Relaxed structures: amorphous Ge32As11Se33Te24

A learned potential made each cell by melting and quenching, and DFT then relaxed it at 0 K.

A cell of the glass, with its volume free (As10Ge31Se32Te23), relaxed in r2SCAN+rVV10:
96
Lattice="14.282 0 0 0 14.282 0 0 0 14.282" pbc="T T T"
Ge 0.625 13.349 0.192
Ge 4.721 1.681 0.267
As 12.643 12.541 0.692
Se 6.911 2.759 0.797
Se 6.904 9.777 1.113
Ge 0.352 6.295 1.335
Se 0.142 3.799 1.463
Se 2.886 6.111 1.47
Te 10.171 7.525 1.712
Ge 3.796 12.238 1.792
Ge 11.712 5.227 1.873
Te 2.987 9.775 1.912
Te 11.81 0.306 2.11
Se 1.981 13.792 2.097
Se 9.932 3.549 2.24
Ge 5.647 4.323 2.392
Ge 5.273 8.397 2.391
Ge 2.191 4.14 2.538
Se 3.853 2.434 2.556
Se 14.005 10.435 3.204
Te 7.76 6.636 3.306
Se 5.406 13.109 3.339
Te 9.006 10.966 3.636
As 0.251 6.628 3.928
As 9.121 4.466 4.235
As 13.049 14.163 4.412
Te 6.913 2.952 4.535
Te 12.122 5.898 4.472
Ge 1.264 9.126 4.643
As 10.439 9.073 4.667
Te 5.155 6.192 4.867
Ge 12.453 10.453 5
Se 12.121 2.052 5.055
Te 1.729 4.677 5.091
Se 8.728 0.264 5.217
Te 5.863 9.245 5.186
Ge 1.111 1.757 5.309
Ge 5.115 11.82 5.302
Ge 9.574 12.43 5.694
Se 3.595 1.37 5.806
As 11.989 12.629 6.077
Te 2.65 11.488 6.278
As 6.16 4.473 6.547
Se 13.709 9.203 6.644
Te 8.554 7.003 7.15
As 10.189 9.073 7.187
Ge 3.931 9.234 7.168
Se 5.899 13.083 7.188
Ge 3.923 3.397 7.254
Ge 7.686 0.866 7.415
Ge 12.613 2.142 7.394
Se 2.383 7.401 7.458
Te 8.456 10.976 7.583
Se 0.513 1.309 7.689
Se 12.441 4.539 7.738
Ge 3.583 13.941 7.826
Ge 14.25 11.348 7.874
Se 9.136 3.254 8.006
Ge 10.715 1.569 8.912
Se 5.48 9.239 8.924
Se 9.283 14.012 9.039
Te 5.213 1.882 9.128
Se 1.587 4.34 9.248
Te 11.888 11.543 9.398
Ge 2.721 6.389 9.63
Se 13 7.315 9.629
Ge 13.611 5.008 9.745
Te 1.562 10.405 9.792
Se 5.07 6 9.87
Te 8.608 6.804 9.903
Ge 9.099 4.251 10.191
Te 4.691 12.505 10.442
Ge 5.036 3.812 10.847
Te 13.184 13.613 10.786
Ge 0.24 8.559 11.001
Ge 10.958 2.761 11.099
Ge 4.608 9.851 11.213
As 11.075 9.918 11.467
Se 7.107 9.67 11.617
Se 7.299 3.388 11.678
As 2.299 1.175 11.811
Se 12.924 3.917 11.771
Se 1.987 7.154 11.797
Se 9.906 11.738 12.493
Ge 3.469 13.277 12.539
Te 3.303 3.472 12.865
Ge 11.596 13.401 12.857
Te 13.145 9.492 13.049
Se 1.632 11.836 12.996
Se 0.356 1.127 13.213
Te 10.242 1.37 13.196
Te 9.691 7.51 13.25
Ge 7.196 8.333 13.545
Se 5.887 6.342 13.736
Ge 7.873 4.821 13.831
Se 5.136 12.652 14.14

A cell of the glass, with its volume free (As12Ge32Se33Te24), relaxed in r2SCAN+rVV10:
101
Lattice="14.4261 0 0 0 14.4261 0 0 0 14.4261" pbc="T T T"
Ge 11.588 12.782 0.037
Te 7.435 10.609 0.203
Ge 9.095 12.533 0.211
Se 14.324 6.935 0.361
Ge 6.234 0.903 0.598
Ge 13.661 1.101 0.748
Se 13.852 3.481 0.836
Ge 5.187 7.921 1.038
Se 4.811 13.453 0.953
Te 3.677 5.836 1.211
Ge 9.403 4.086 1.577
Se 7.403 7.518 1.916
Se 4.101 9.809 2.019
Se 2.283 1.902 2.107
Se 12.493 12.088 2.129
Se 10.954 5.828 2.183
Se 7.161 4.306 2.445
Se 1.585 12.521 2.372
Se 8.811 13.313 2.487
Ge 12.288 3.906 2.609
Ge 13.988 13.895 2.583
Ge 3.271 14.274 2.574
Se 10.525 2.31 2.793
Te 6.969 1.817 2.938
Se 10.27 9.58 3.054
Ge 13.831 9.158 3.84
Ge 9.012 11.406 3.865
Se 1.428 7.496 3.967
Ge 3.458 8.729 4.043
Se 14.043 4.142 4.233
Ge 7.072 8.272 4.183
Ge 1.682 1.962 4.613
Se 6.886 10.617 4.619
Se 13.843 0.126 4.813
Se 5.064 7.134 4.833
Te 3.755 0.02 5.116
Se 12.508 7.353 5.058
Ge 10.537 8.615 5.232
Ge 1.32 12.625 5.206
Se 8.657 7.161 5.585
Te 3.563 4.049 5.672
Te 10.354 12.478 5.823
Te 3.36 10.546 5.904
Se 14.006 10.594 5.944
Te 10.608 4.182 6.27
Te 7.227 14.413 6.325
Ge 13.155 3.946 6.455
Ge 2.406 6.547 6.548
Ge 1.267 9.076 6.951
Se 7.124 4.134 7.118
As 10.716 10.276 7.128
Ge 6.105 2.044 7.548
As 3.644 2.292 7.585
Te 14.23 1.94 7.781
Te 0.005 5.876 7.815
As 8.411 9.97 8.031
Se 1.677 13.224 8.047
Se 10.797 0.77 8.482
Ge 8.594 14.319 8.533
Ge 10.14 3.128 8.64
Te 5.076 10.974 8.567
As 10.96 7.296 8.752
As 3.872 13.29 9.137
Ge 0.979 3.796 9.282
Te 3.368 6.323 9.352
Se 1.536 9.466 9.396
Ge 7.916 4.046 9.486
Ge 8.471 11.99 9.486
Te 6.043 7.131 9.627
As 12.521 9.086 9.557
As 3.454 3.649 9.688
As 8.929 8.337 9.83
Ge 1.14 11.725 9.857
Te 7.012 1.463 10.016
Se 11.999 3.956 9.953
Se 13.364 12.424 10.498
Se 6.371 11.875 10.706
As 11.398 6.132 10.898
As 13.652 7.316 10.864
Ge 13.999 0.827 11.123
Ge 10.643 9.598 11.126
Se 9.996 11.897 11.311
Se 2.867 12.601 11.269
Te 14.372 3.759 11.733
Te 3.855 1.115 11.947
Se 11.675 0.871 11.954
Ge 5.749 6.022 12.137
Ge 7.282 9.678 12.187
Ge 13.553 12.264 12.93
Te 2.328 4.04 13.103
Te 8.265 6.361 13.126
Se 5.192 8.405 13.058
Ge 13.541 8.431 13.088
Te 8.051 0.098 13.344
Se 0.543 10.378 13.345
Te 5.472 2.799 13.396
Te 9.382 3.854 13.382
Te 0.851 14.354 13.41
Te 11.087 9.029 13.65
As 2.054 6.629 13.716
As 11.403 0.816 14.333

A cell of the glass, with its volume free (As10Ge32Se33Te24), relaxed in r2SCAN+rVV10:
99
Lattice="14.4573 0 0 0 14.4573 0 0 0 14.4573" pbc="T T T"
Se 8.145 5.879 0.326
Ge 3.464 9.416 0.674
Se 2.769 11.712 0.691
Ge 12.154 12.7 0.737
Se 0.621 0.567 0.856
Te 0.527 4.782 0.885
Se 10.024 11.649 0.869
Te 11.334 6.565 1.08
Te 11.405 2.485 1.32
As 13.913 7.157 1.25
Te 4.834 4.656 1.418
As 7.398 3.915 1.528
Te 13.544 10.521 1.49
Ge 12.863 0.368 1.911
Te 4.602 0.577 2.532
Se 8.858 0.008 2.812
Ge 1.988 0.686 2.81
Se 3.3 8.409 2.849
Te 6.948 10.896 2.821
Ge 9.225 12.123 3.057
Ge 4.106 3.02 3.313
Ge 0.933 9.168 3.357
Te 6.07 7.273 3.481
Te 8.609 4.978 3.636
Se 13.903 7.301 3.649
Ge 10.423 3.004 3.729
Se 1.774 2.81 3.857
Te 3.982 11.877 4.05
Te 1.211 12.848 4
Ge 10.218 8.902 4.132
Te 13.042 14.422 4.4
Ge 7.701 9.109 4.573
As 9.75 0.858 4.838
Se 12.291 3.871 4.935
Se 10.483 11.317 4.855
Se 2.514 6.082 5.138
Se 5.4 3.516 5.227
Ge 4.845 5.833 5.399
Ge 4.523 14.004 5.659
Se 6.906 13.459 5.919
Te 1.142 9.389 6.038
Ge 3.936 9.881 6.216
As 7.704 1.235 6.305
Se 10.538 7.871 6.329
Ge 1.174 11.968 6.561
Se 7.131 9.91 6.768
Ge 11.707 3.131 7.143
Se 0.666 0.985 7.261
As 11.234 0.658 7.482
Te 9.426 4.328 7.53
Se 14.145 5.996 7.463
Se 5.667 6.405 7.506
Ge 2.133 5.955 7.577
Ge 9.044 8.943 7.837
Te 3.431 12.101 7.806
Se 13.654 12.057 7.851
Se 2.916 3.79 8.222
Ge 3.754 7.821 8.244
As 8.919 0.563 8.349
Ge 0.863 2.822 8.781
As 13.281 4.213 8.835
Te 10.438 10.952 8.845
Ge 14.149 14.099 8.935
Se 6.484 3.504 9.398
Se 8.552 7.202 9.395
As 8.818 2.78 9.566
Se 12.122 0.562 9.74
Se 11.865 7.342 9.674
Se 1.109 9.11 9.729
Te 5.619 14.126 10.129
Te 6.633 10.762 10.255
Se 4.261 7.25 10.604
Ge 13.986 7.658 10.701
Te 1.427 13.845 10.862
Ge 9.103 11.015 10.998
Ge 1.262 1.993 11.102
Ge 5.527 2.097 11.104
Se 0.768 5.716 11.317
Ge 7.297 7.865 11.439
Se 3.392 11.105 11.439
Ge 2.723 8.824 11.52
Ge 14.153 11.558 11.822
Ge 11.197 7.651 11.946
Se 9.336 13.178 11.951
Ge 7.081 13.87 12.248
Te 7.911 5.328 12.269
Te 3.349 2.912 12.381
Te 13.551 2.31 12.528
Se 9.417 9.129 12.644
Ge 5.46 10.806 12.58
Se 13.149 8.83 12.657
Se 12.423 12.903 12.839
Te 7.222 1.829 13.095
Ge 13.787 4.85 13.053
As 11.322 5.483 13.178
As 1.713 8.399 13.757
Te 5.722 8.671 14.033
Ge 0.877 10.776 13.967
Se 5.974 12.656 13.951

A cell of the glass, with its volume free (As12Ge32Se33Te24), relaxed in r2SCAN+rVV10:
101
Lattice="14.5285 0 0 0 14.5285 0 0 0 14.5285" pbc="T T T"
Te 6.878 5.025 0.245
Se 11.027 11.719 0.165
Ge 6.554 0.727 0.365
Te 2.873 6.365 0.424
Ge 1.297 8.44 0.608
Se 13.236 5.804 0.852
Ge 10.834 5.916 0.942
Se 3.188 13.43 0.96
As 10.667 3.326 1.216
Te 11.089 0.522 1.4
As 4.522 9.924 1.529
Ge 6.435 7.217 1.561
Te 7.671 12.4 1.701
Ge 8.387 3.769 2.008
Se 13.613 11.009 1.988
Se 10.142 8.155 2.112
As 2.736 2.987 2.235
As 4.119 7.569 2.398
Ge 2.803 0.51 2.685
Ge 0.282 9.119 2.81
Te 7.325 1.626 2.988
As 12.012 3.613 3.29
Ge 9.237 14.166 3.254
Se 0.543 -0.001 3.355
Ge 8.016 7.714 3.411
Se 4.674 3.628 3.573
Ge 0.188 12.212 3.732
Ge 7.639 10.361 3.997
Se 8.287 5.179 4.062
Te 0.895 3.243 4.166
Te 2.043 10.436 4.287
Te 13.482 7.465 4.363
As 10.881 7.952 4.422
Se 9.964 10.832 4.404
Ge 10.684 5.409 4.466
Te 11.627 1.446 4.745
As 1.478 5.721 4.701
Te 4.356 0.392 4.796
Se 4.58 12.34 4.869
Ge 3.741 5.049 5.293
Se 13.006 12.393 5.372
Se 5.315 6.804 5.738
Se 7.56 14.055 6.156
Ge 9.018 2.718 6.429
Te 13.027 3.115 6.607
Se 7.139 10.192 6.672
Ge 9.55 11.078 6.828
Ge 6.051 12.373 6.766
Ge 0.884 4.91 7.097
Te 10.844 4.888 7.072
Se 6.853 3.749 7.208
Se 3.206 3.696 7.278
Ge 14.24 12.333 7.403
Te 0.751 9.92 7.521
Ge 9.599 13.672 7.566
Se 10.714 9.146 7.841
Te 1.165 14.448 7.933
Ge 5.452 6.892 8.158
Se 1.57 6.689 8.637
As 4.573 9.137 8.602
Se 4.63 12.775 8.637
Se 9.521 1.674 8.706
Ge 3.602 5.503 8.922
As 7.823 6.498 8.887
Se 12.4 12.593 8.9
Ge 7.465 2.739 9.241
Ge 12.076 10.284 9.415
As 13.975 0.954 9.633
Se 14.212 9.394 9.788
Te 8.467 12.515 9.769
Se 0.977 2.794 9.957
Se 5.657 1.525 10.175
Ge 6.238 13.752 10.162
Ge 5.963 10.232 10.352
Te 8.093 4.701 10.802
Te 7.614 8.15 10.949
Te 3.578 8.817 11.03
Te 4.133 4.545 11.189
Te 11.8 3.878 11.4
Se 2.611 14.056 11.456
Se 11.17 10.261 11.6
Te 11.23 0.049 11.69
As 11.676 6.536 11.677
Ge 0.314 0.062 11.841
Ge 14.348 3.533 11.909
Se 0.958 5.584 12.315
Ge 5.287 7.013 12.269
Ge 12.048 12.267 12.6
Se 14.394 12.414 12.736
Te 5.756 12.96 12.655
Ge 13.567 6.663 13.214
Ge 3.782 0.045 13.441
Se 8.209 1.971 13.449
Se 10.02 6.778 13.356
Se 0.138 1.787 13.531
Se 14.172 8.931 13.494
Ge 9.671 0.167 13.747
As 8.832 12.356 13.884
Te 4.537 2.423 14.094
Te 6.52 9.195 14.39
Se 2.745 10.209 14.498

A cell of the glass, with its volume free (As10Ge32Se33Te24), relaxed in r2SCAN+rVV10:
99
Lattice="14.3511 0 0 0 14.3511 0 0 0 14.3511" pbc="T T T"
Te 0.233 0.112 0.294
Te 10.363 0.085 0.275
Ge 7.893 0.95 0.308
Te 12.061 7.517 0.362
Ge 4.209 1.979 0.579
Ge 5.232 7.078 0.73
As 12.748 3.816 0.86
Ge 13.48 9.534 0.953
Te 7.817 11.517 1.018
Se 7.591 3.054 1.418
Se 0.703 3.636 1.662
Se 12.667 11.653 1.744
Se 7.289 7.603 1.839
As 6.734 13.729 1.867
Se 3.633 5.902 2.019
Se 11.671 2.526 2.592
Se 3.285 1.685 2.851
Se 0.275 8.871 2.938
Ge 6.334 10.18 2.851
Ge 0.78 1.413 2.976
As 5.123 4.58 3.405
Ge 8.751 2.516 3.622
Ge 14.113 11.089 3.573
Te 8.956 13.737 3.611
Te 10.397 8.645 3.698
Te 1.949 12.528 3.701
Se 9.009 5.138 3.802
Ge 6.924 6.298 3.847
Se 3.741 8.685 4.268
Se 13.061 5.974 4.462
Se 5.565 12.204 4.525
Ge 12.412 3.65 4.599
Ge 8.125 9.57 4.64
Ge 3.562 10.912 4.984
Se 6.554 2.034 5.132
Te 12.165 14.146 5.272
Se 0.04 2.696 5.43
Te 12.391 11.389 5.627
Te 3.9 4.888 5.728
Ge 11.166 7.062 5.681
Se 7.089 7.652 5.806
Ge 7.846 0.079 5.923
Se 10.721 3.186 6.161
Ge 0.577 5.12 6.269
Ge 9.358 5.283 6.312
Se 1.152 8.001 6.252
Ge 3.653 7.676 6.579
Ge 6.505 4.077 6.701
Te 8.713 11.018 6.755
As 6.547 12.476 6.802
Se 4.362 0.218 7.211
Se 0.763 13.797 7.199
Se 12.074 8.626 7.338
Se 3.271 10.749 7.338
Ge 11.531 14.286 7.84
Ge 14 11.497 7.931
Ge 2.857 12.953 8.047
Ge 14.11 7.624 8.135
Te 9.048 0.653 8.201
Se 2.03 2.89 8.252
Se 13.672 5.354 8.505
Ge 4.085 1.866 8.937
Se 6.014 3.172 8.956
Ge 0.715 1.067 9.063
Te 12.656 1.983 9.091
Se 12.07 12.384 9.15
Se 6.111 6.917 9.338
Te 9.776 4.638 9.383
Se 9.41 8.653 9.612
Se 0.659 9.047 9.834
Ge 8.336 6.634 10.184
Te 5.706 10.442 10.244
As 6.483 12.88 10.216
Se 2.502 12.381 10.309
Te 2.497 5.448 10.613
As 1.651 0.107 11.19
Ge 4.658 6.676 11.222
Ge 8.086 9.942 11.164
As 3.691 1.498 11.301
Te 9.035 12.319 11.401
Te 11.54 5.075 11.501
As 14.148 8.169 11.919
Ge 5.398 14.182 12.01
Te 11.217 0.883 12.066
Ge 11.176 8.517 12.25
As 3.345 8.561 12.181
Se 0.447 3.071 12.254
Se 7.171 1.435 12.424
Te 11.525 11.155 12.541
Ge 8.253 6.452 12.648
As 1.727 6.749 12.777
Te 5.883 5.311 13.18
Se 8.57 8.719 13.331
Te 0.683 10.216 13.302
Ge 13.057 1.966 13.511
Te 9.733 4.531 13.555
Ge 1.752 2.232 14.159
Se 4.502 9.127 14.196
Te 4.247 13.608 14.283

A cell of the glass, with its volume free (As12Ge32Se33Te24), relaxed in r2SCAN+rVV10:
101
Lattice="14.5482 0 0 0 14.5482 0 0 0 14.5482" pbc="T T T"
Se 14.218 12.945 0.077
As 9.485 0.038 0.206
Se 1.099 4.106 0.45
Ge 6.534 9.21 0.652
Ge 0.103 1.987 0.89
Se 9.373 2.368 0.979
Se 5.747 0.755 1.063
Ge 1.756 13.239 1.149
Ge 13.637 4.94 1.407
Te 9.118 9.476 1.739
Se 12.875 10.353 1.765
Se 1.92 0.895 2.012
Se 6.699 6.584 1.953
Se 10.562 13.478 2.013
Ge 7.327 2.183 2.135
Se 5.473 10.95 2.117
Se 12.799 2.81 2.187
Se 3.945 4.068 2.457
As 12.094 8.291 2.69
Se 1.978 11.505 2.776
Ge 6.254 4.362 2.941
Ge 8.705 12.166 3.001
Te 14.31 6.789 3.166
Ge 8.521 7.381 3.271
Ge 14.245 11.385 3.418
Te 10.299 5.545 3.796
Se 13.594 13.647 3.765
As 5.721 9.358 3.92
Te 3.567 7.81 4.016
Te 7.639 0.762 4.334
As 0.464 4.13 4.541
Te 5.152 14.207 4.612
Ge 3.891 3.808 4.846
Ge 12.01 9.288 5.042
Se 6.147 4.476 5.322
Te 10.247 11.429 5.268
As 3.383 1.422 5.419
Se 14.2 10.151 5.424
Te 10.684 1.162 5.55
Se 8.083 8.073 5.507
Ge 11.977 13.449 5.48
As 0.329 1.523 5.611
Se 13.04 4.627 5.85
Te 4.813 10.821 5.892
As 2.113 5.131 5.976
As 2.769 9.188 6.13
Ge 9.848 6.549 6.214
Ge 12.779 2.352 6.536
Se 2.256 12.995 6.902
Te 11.736 7.993 7.304
Ge 0.355 14.445 7.499
Ge 1.266 3.167 7.557
Se 12.96 13.053 7.597
Se 9.31 4.839 7.741
Te 3.82 2.006 7.979
Te 3.704 7.59 7.997
Ge 3.638 13.921 8.581
Te 6.158 13.342 8.735
Te 7.461 9.725 8.85
Ge 12.614 2.302 8.986
Se 0.669 10.03 9.005
Se 14.544 5.506 9.056
Ge 10.198 6.244 9.628
Te 9.759 13.33 9.623
As 9.768 10.527 9.742
Te 0.341 1.235 9.795
Te 10.257 1.729 9.805
Ge 2.055 8.323 9.88
Te 5.81 6.238 10.249
Ge 8.109 7.582 10.19
Se 6.678 2.342 10.281
As 12.752 4.386 10.286
Se 2.481 13.087 10.489
Ge 0.968 6.41 11.047
Se 13.54 12.606 10.968
Ge 14.291 10.306 11.237
Ge 6.205 13.561 11.345
Te 12.263 8.701 11.498
Ge 7.062 4.346 11.557
Se 3.512 9.23 11.568
Ge 11.333 13.055 11.713
Te 9.56 4.814 11.869
Se 2.81 5.231 11.905
Se 13.966 3.401 12.03
Ge 8.885 10.62 11.988
As 7.498 0.99 12.079
Ge 3.898 13.935 12.165
Se 3.475 1.679 12.54
Se 6.707 11.514 12.479
Ge 4.373 7.019 12.612
Ge 13.909 7.198 12.826
Te 8.522 8.168 12.767
Te 11.52 0.938 12.971
Ge 1.615 10.221 13.061
As 14.171 0.52 13.441
Se 10.495 11.645 13.432
Ge 5.661 1.848 13.507
Se 6.053 4.171 13.745
Te 12.015 6.022 14.263
Se 0.867 8.279 14.304
Te 3.896 12.549 14.351
